Relaxed point defects in CaMnFeGe2 (P4/nmm)

Each is one defect in a periodic cell, named by the atoms that it adds and removes. Nearby atoms may have rearranged, and its site needn't be the most stable one. Unless it was free, the lattice is the bulk crystal's, which may come from another functional.

One Ca vacancy (Ca19Fe20Ge40Mn20, net moment 0.1 μB), relaxed in r2SCAN:
99
Lattice="-4.0603 -8.0837 0 8.1206 -4.0419 0 -12.181 -8.0837 21.9002" pbc="T T T"
Mn 3.051 -11.118 0.016
Mn 1.015 -9.094 0.005
Mn 5.075 -9.102 0.009
Mn -1.021 -7.07 0.016
Mn 3.044 -7.075 0.018
Mn 1.015 -5.051 0.004
Mn 5.075 -5.054 0.004
Mn -1.015 -3.031 0.02
Mn 3.046 -3.029 0.018
Mn 1.016 -1.003 0.009
Ge -1.025 -9.078 1.521
Ge 3.056 -9.11 1.521
Ge -1.027 -5.064 1.523
Ge 3.045 -5.052 1.53
Ge -1.003 -0.999 1.522
Ca 1.022 -11.121 2.787
Ca 1.007 -7.067 2.787
Ca 5.072 -7.084 2.79
Ca 1.018 -3.021 2.79
Ge 3.073 -9.156 4.038
Ge -5.016 -9.061 4.047
Ge -1.044 -9.033 4.039
Ge -1.075 -5.084 4.048
Ge 3.045 -5.053 4.144
Fe 1.015 -9.095 5.448
Fe 1.08 -13.128 5.46
Fe -1.022 -11.043 5.472
Fe -3.027 -9.122 5.464
Fe -5.104 -7.081 5.476
Fe -0.988 -7.065 5.476
Fe 3.052 -7.146 5.472
Fe 0.951 -5.059 5.46
Fe -3.065 -5.028 5.463
Fe -1.012 -3.03 5.46
Ge -3.046 -7.074 6.824
Ge -3.047 -11.137 6.865
Ge 0.995 -11.112 6.866
Ge 1.035 -7.076 6.864
Ge -3.042 -3.01 6.862
Ca -1.015 -13.136 8.145
Ca -5.073 -9.089 8.148
Ca -1.021 -9.091 8.149
Ca -5.069 -5.054 8.149
Ca -1.018 -5.058 8.147
Ge -7.104 -11.112 9.434
Ge -3.047 -11.119 9.435
Ge 1.012 -11.114 9.434
Ge -3.045 -7.073 9.423
Ge 1.018 -7.074 9.434
Mn -7.105 -13.138 10.939
Mn -3.045 -13.139 10.946
Mn -7.106 -9.092 10.946
Mn -3.045 -9.092 10.939
Mn 1.015 -9.094 10.944
Mn -9.133 -11.114 10.956
Mn -5.076 -11.115 10.955
Mn -1.017 -11.115 10.956
Mn -5.073 -7.073 10.952
Mn -1.018 -7.073 10.952
Ge -9.135 -13.136 12.463
Ge -5.076 -13.136 12.464
Ge -9.136 -9.094 12.467
Ge -5.074 -9.093 12.464
Ge -1.016 -9.093 12.464
Ca -7.106 -15.157 13.746
Ca -3.046 -15.157 13.748
Ca -7.105 -11.115 13.747
Ca -3.046 -11.114 13.748
Ca -7.105 -7.073 13.748
Ge -5.075 -17.177 15.035
Ge -9.136 -13.136 15.033
Ge -5.077 -13.136 15.035
Ge -9.135 -9.094 15.036
Ge -5.075 -9.093 15.035
Fe -9.134 -15.155 16.434
Fe -5.075 -15.156 16.435
Fe -11.165 -13.136 16.42
Fe -7.108 -13.137 16.421
Fe -3.046 -13.136 16.421
Fe -9.136 -11.116 16.434
Fe -5.073 -11.114 16.435
Fe -7.105 -9.095 16.421
Fe -3.046 -9.096 16.421
Fe -9.137 -7.072 16.435
Ge -11.165 -15.157 17.822
Ge -7.105 -15.157 17.824
Ge -11.166 -11.116 17.824
Ge -7.106 -11.115 17.822
Ge -3.045 -11.116 17.826
Ca -9.136 -17.178 19.112
Ca -13.195 -13.135 19.112
Ca -9.135 -13.136 19.113
Ca -5.076 -13.137 19.112
Ca -9.135 -9.094 19.112
Ge -7.105 -19.199 20.385
Ge -11.164 -15.157 20.391
Ge -7.106 -15.157 20.392
Ge -11.166 -11.115 20.392
Ge -7.107 -11.116 20.391

One Mn vacancy (Ca20Fe20Ge40Mn19, net moment 3.1 μB), relaxed in r2SCAN:
99
Lattice="-4.0603 -8.0837 0 8.1206 -4.0419 0 -12.181 -8.0837 21.9002" pbc="T T T"
Ge -1.015 -8.988 1.392
Ge -1.016 -5.201 1.392
Ge 3.045 -9.116 1.459
Ge 3.049 -5.046 1.45
Ge -1.019 -1.06 1.451
Ca 1.016 -11.132 2.724
Ca -3.062 -7.1 2.715
Ca 1.031 -7.09 2.715
Ca 5.074 -7.099 2.724
Ca 1.014 -3.053 2.716
Ge -5.071 -9.129 4.023
Ge -1.017 -9.105 3.952
Ge 3.044 -9.115 4.036
Ge -1.014 -5.085 3.955
Ge 3.04 -5.059 4.021
Fe 1.014 -13.159 5.405
Fe -1.006 -11.107 5.41
Fe -3.017 -9.109 5.39
Fe 0.983 -9.121 5.392
Fe -5.083 -7.106 5.418
Fe -1.016 -7.097 5.403
Fe 3.053 -7.081 5.418
Fe -3.017 -5.072 5.393
Fe 0.989 -5.082 5.39
Fe -1.024 -3.081 5.41
Ge -3.046 -11.137 6.788
Ge 1.015 -11.136 6.807
Ge -3.049 -7.091 6.796
Ge 1.017 -7.1 6.795
Ge -3.045 -3.055 6.807
Ca -1.017 -13.159 8.088
Ca -5.074 -9.115 8.088
Ca -1.017 -9.115 8.086
Ca -5.076 -5.074 8.086
Ca -1.013 -5.075 8.086
Ge -7.105 -11.138 9.375
Ge -3.046 -11.137 9.367
Ge 1.014 -11.136 9.375
Ge -3.046 -7.094 9.369
Ge 1.015 -7.096 9.368
Mn -7.105 -13.159 10.884
Mn -3.046 -13.158 10.882
Mn -9.137 -11.137 10.894
Mn -5.074 -11.136 10.895
Mn -1.018 -11.137 10.895
Mn -7.106 -9.116 10.885
Mn -3.045 -9.116 10.882
Mn 1.014 -9.114 10.885
Mn -5.075 -7.095 10.895
Mn -1.016 -7.095 10.893
Ge -9.136 -13.157 12.405
Ge -5.076 -13.158 12.404
Ge -9.137 -9.117 12.407
Ge -5.074 -9.116 12.407
Ge -1.016 -9.114 12.407
Ca -7.107 -15.179 13.693
Ca -3.046 -15.178 13.695
Ca -7.105 -11.136 13.693
Ca -3.046 -11.136 13.689
Ca -7.105 -7.096 13.689
Ge -5.075 -17.201 14.979
Ge -9.137 -13.151 14.978
Ge -5.075 -13.164 14.979
Ge -9.137 -9.114 14.979
Ge -5.075 -9.115 14.987
Fe -9.177 -15.17 16.374
Fe -5.088 -15.182 16.372
Fe -11.168 -13.207 16.371
Fe -7.107 -13.157 16.36
Fe -3.044 -13.109 16.371
Fe -9.123 -11.133 16.372
Fe -5.034 -11.144 16.374
Fe -3.041 -9.163 16.373
Fe -7.111 -9.068 16.372
Fe -9.136 -7.094 16.398
Ge -7.123 -15.189 17.742
Ge -11.166 -11.137 17.729
Ge -7.087 -11.125 17.742
Ge -11.168 -15.177 17.844
Ge -3.043 -11.137 17.844
Ca -9.134 -13.153 19.05
Ca -5.077 -13.162 19.049
Ca -9.136 -17.199 19.067
Ca -13.199 -13.145 19.066
Ca -9.133 -9.128 19.066
Ge -7.125 -15.177 20.325
Ge -11.166 -11.137 20.312
Ge -7.087 -11.138 20.325
Ge -15.131 -15.181 20.385
Ge -11.262 -15.176 20.385
Mn -9.106 -19.231 21.843
Mn -11.159 -17.206 21.838
Mn -7.113 -17.193 21.838
Mn -9.166 -15.167 21.843
Mn -7.106 -13.158 21.831
Mn -11.163 -13.142 21.832
Mn -13.204 -11.179 21.844
Mn -9.129 -11.094 21.843
Mn -11.17 -9.131 21.832

One Fe vacancy (Ca20Fe19Ge40Mn20, net moment 2.6 μB), relaxed in r2SCAN:
99
Lattice="-4.0603 -8.0837 0 8.1206 -4.0419 0 -12.181 -8.0837 21.9002" pbc="T T T"
Mn 3.045 -11.116 0.001
Mn 0.991 -9.091 0.01
Mn 5.099 -9.097 0.01
Mn -1.015 -7.073 0.039
Mn 3.045 -7.071 0.001
Mn 0.993 -5.054 0.013
Mn -1.014 -3.043 0.018
Mn 3.044 -3.019 0.018
Mn 1.037 -1.009 0.013
Ge 3.045 -9.094 1.495
Ge 3.04 -5.057 1.506
Ge -1.01 -1.005 1.505
Ge -1.016 -9.094 1.572
Ge -1.014 -5.052 1.572
Ca 1.001 -11.109 2.781
Ca -3.014 -7.077 2.848
Ca 0.983 -7.07 2.849
Ca 5.089 -7.08 2.781
Ca 1.015 -3.032 2.801
Ge -5.104 -9.059 4.045
Ge 3.045 -9.094 4.018
Ge 3.074 -5.087 4.047
Ge -1.017 -9.08 4.233
Ge -1.015 -5.066 4.233
Fe 1.016 -13.137 5.47
Fe -1.044 -11.203 5.495
Fe -5.045 -11.025 5.495
Fe -3.134 -9.207 5.461
Fe 1.105 -9.197 5.46
Fe 3.136 -7.098 5.468
Fe -5.165 -7.048 5.468
Fe -3.137 -4.952 5.46
Fe 1.102 -4.939 5.46
Ge -3.031 -7.074 6.696
Ge 1.001 -7.073 6.695
Ge -3.045 -11.115 6.941
Ge 0.981 -11.144 6.905
Ge -3.011 -3.004 6.905
Ca -1.013 -9.054 8.101
Ca -5.075 -5.052 8.144
Ca -1.017 -5.093 8.1
Ca -1.022 -13.153 8.167
Ca -5.068 -9.078 8.168
Ge -7.098 -11.121 9.445
Ge 1.008 -11.11 9.445
Ge -3.039 -7.071 9.377
Ge 1.009 -7.076 9.376
Ge -3.045 -11.115 9.456
Mn -7.102 -13.158 10.93
Mn -3.047 -13.162 10.932
Mn -9.149 -11.117 10.941
Mn -7.105 -9.095 10.946
Mn -3.043 -9.069 10.932
Mn 1.012 -9.072 10.93
Mn -5.061 -7.07 10.941
Mn -1.015 -7.073 10.929
Mn -5.076 -11.118 10.96
Mn -1.015 -11.112 10.959
Ge -9.135 -13.136 12.454
Ge -5.075 -13.141 12.458
Ge -9.138 -9.097 12.459
Ge -5.072 -9.091 12.459
Ge -1.015 -9.089 12.458
Ca -7.105 -15.156 13.741
Ca -3.046 -15.158 13.741
Ca -7.105 -11.117 13.744
Ca -3.045 -11.115 13.743
Ca -7.106 -7.072 13.744
Ge -5.075 -17.175 15.03
Ge -9.136 -13.136 15.031
Ge -5.075 -13.137 15.032
Ge -9.136 -9.095 15.033
Ge -5.074 -9.093 15.034
Fe -9.139 -15.156 16.433
Fe -5.074 -15.157 16.433
Fe -11.166 -13.138 16.419
Fe -7.105 -13.137 16.418
Fe -3.046 -13.135 16.42
Fe -9.137 -11.116 16.432
Fe -5.071 -11.116 16.433
Fe -7.105 -9.091 16.418
Fe -3.044 -9.098 16.419
Fe -9.136 -7.071 16.432
Ge -11.168 -15.157 17.822
Ge -7.105 -15.159 17.817
Ge -11.166 -11.116 17.82
Ge -7.106 -11.114 17.815
Ge -3.043 -11.116 17.823
Ca -9.136 -17.178 19.108
Ca -13.195 -13.137 19.111
Ca -9.136 -13.135 19.107
Ca -5.074 -13.137 19.107
Ca -9.136 -9.093 19.111
Ge -7.101 -19.201 20.396
Ge -11.17 -15.155 20.396
Ge -7.103 -15.162 20.391
Ge -11.166 -11.115 20.397
Ge -7.109 -11.111 20.39
Mn -7.106 -13.136 21.893

One Ge vacancy (Ca20Fe20Ge39Mn20, net moment 0.3 μB), relaxed in r2SCAN:
99
Lattice="-4.0603 -8.0837 0 8.1206 -4.0419 0 -12.181 -8.0837 21.9002" pbc="T T T"
Mn 3.045 -11.114 0.029
Mn 1.015 -9.094 0.023
Mn 5.075 -9.097 0.015
Mn -1.015 -7.075 0.029
Mn 3.047 -7.075 0.03
Mn 1.014 -5.053 0.02
Mn 5.077 -5.052 0.019
Mn -1.015 -3.032 0.031
Mn 3.045 -3.03 0.03
Mn 1.016 -1.009 0.015
Ge -1.021 -9.092 1.541
Ge 3.052 -9.097 1.541
Ge -1.021 -5.056 1.538
Ge 3.045 -5.052 1.538
Ge -1.009 -1.007 1.538
Ca 1.011 -11.115 2.812
Ca -3.045 -7.073 2.838
Ca 1.02 -7.074 2.812
Ca 5.076 -7.068 2.812
Ca 1.015 -3.037 2.812
Ge -5.078 -9.093 4.11
Ge -1.015 -9.093 4.115
Ge 3.046 -9.095 4.114
Ge -1.013 -5.054 4.11
Ge 3.045 -5.053 4.103
Fe 1.011 -13.118 5.488
Fe -5.075 -11.115 5.507
Fe -1.023 -11.119 5.509
Fe -3.048 -9.18 5.482
Fe 1.016 -9.094 5.493
Fe -5.151 -7.076 5.495
Fe -0.939 -7.07 5.496
Fe 3.053 -7.07 5.509
Fe 1.019 -5.069 5.488
Fe -3.042 -4.966 5.482
Ge -3.045 -7.073 6.729
Ge -3.045 -11.152 6.902
Ge 0.99 -11.111 6.909
Ge 1.041 -7.077 6.908
Ge -3.044 -2.993 6.902
Ca -5.059 -9.094 8.135
Ca -1.02 -9.085 8.136
Ca -5.07 -5.06 8.137
Ca -1.031 -5.052 8.135
Ca -1.015 -13.136 8.192
Ge -7.123 -11.186 9.465
Ge -3.027 -11.044 9.465
Ge -7.018 -7.09 9.469
Ge 0.928 -7.056 9.469
Mn -7.109 -13.223 10.971
Mn -3.054 -13.093 10.965
Mn -9.183 -11.12 10.967
Mn -5.075 -11.115 10.971
Mn -0.967 -11.11 10.967
Mn -7.096 -9.137 10.965
Mn 1.015 -9.094 10.966
Mn -3.041 -9.008 10.971
Mn -4.951 -7.078 10.964
Mn -1.14 -7.069 10.964
Ge -9.141 -13.132 12.489
Ge -5.073 -13.131 12.491
Ge -9.135 -9.094 12.474
Ge -5.077 -9.099 12.492
Ge -1.01 -9.098 12.489
Ca -7.105 -15.157 13.773
Ca -3.049 -15.154 13.774
Ca -7.109 -11.118 13.778
Ca -3.042 -11.113 13.778
Ca -7.101 -7.077 13.774
Ge -9.135 -9.094 15.042
Ge -5.076 -17.178 15.064
Ge -9.135 -13.136 15.065
Ge -5.075 -13.138 15.066
Ge -5.076 -9.092 15.066
Fe -7.105 -17.179 16.442
Fe -11.166 -13.137 16.443
Fe -7.106 -13.135 16.443
Fe -3.034 -13.14 16.44
Fe -7.116 -9.092 16.441
Fe -9.137 -15.156 16.459
Fe -5.073 -15.158 16.459
Fe -9.137 -11.104 16.455
Fe -5.076 -11.115 16.458
Fe -9.134 -7.084 16.455
Ge -11.165 -15.156 17.841
Ge -7.104 -15.157 17.838
Ge -11.167 -11.117 17.841
Ge -7.105 -11.114 17.84
Ge -3.046 -11.116 17.838
Ca -9.135 -17.178 19.126
Ca -13.197 -13.137 19.126
Ca -9.135 -13.136 19.126
Ca -5.075 -13.136 19.125
Ca -9.136 -9.094 19.129
Ge -7.106 -19.2 20.407
Ge -11.165 -15.157 20.412
Ge -7.105 -15.157 20.41
Ge -11.167 -11.117 20.411
Ge -7.106 -11.114 20.411
